Relaxed structures from a DFT study of gaseous GaMe(NH2)2; name: diamido(methyl)gallium

They can include metastable forms and fragments. An ion may have rearranged or come apart. Learned potentials proposed many of the starting structures.

The neutral form of GaMe(NH2)2 (1 C, 1 Ga, 7 H and 2 N atoms, singlet), relaxed in ωB97X-D3(BJ):
11
pbc="F F F"
Ga -0.014 0.067 -0.169
C 0.114 -0.704 1.625
H 0.653 -1.653 1.612
H -0.88 -0.878 2.044
H 0.641 -0.023 2.298
N 0.938 -0.592 -1.579
H 0.918 -0.21 -2.509
H 1.599 -1.345 -1.498
N -1.109 1.478 -0.538
H -1.678 1.937 0.152
H -1.181 1.923 -1.437

The cation of GaMe(NH2)2 (1 C, 1 Ga, 7 H and 2 N atoms, charge +1, doublet), relaxed in ωB97X-D3(BJ):
11
pbc="F F F"
Ga 0.168 -0.234 -0.103
C -0.149 -0.822 1.696
H 0.328 -1.787 1.866
H -1.221 -0.923 1.872
H 0.258 -0.097 2.403
N 0.927 -0.561 -1.678
H 1.467 -1.392 -1.868
H 0.877 0.038 -2.487
N -0.718 1.579 -0.491
H -1.27 2.125 0.175
H -0.668 2.074 -1.385

The anion of GaMe(NH2)2 (1 C, 1 Ga, 7 H and 2 N atoms, charge -1, doublet), relaxed in ωB97X-D3(BJ):
11
pbc="F F F"
Ga -0.138 -0.451 -0.051
C -0.032 0.644 1.635
H 0.655 0.197 2.359
H 0.331 1.649 1.382
H -1.013 0.738 2.111
N 1.572 -0.653 -0.904
H 1.512 -1.209 -1.751
H 2.225 -1.144 -0.302
N -1.386 0.268 -1.322
H -2.336 0.222 -0.969
H -1.391 -0.26 -2.189
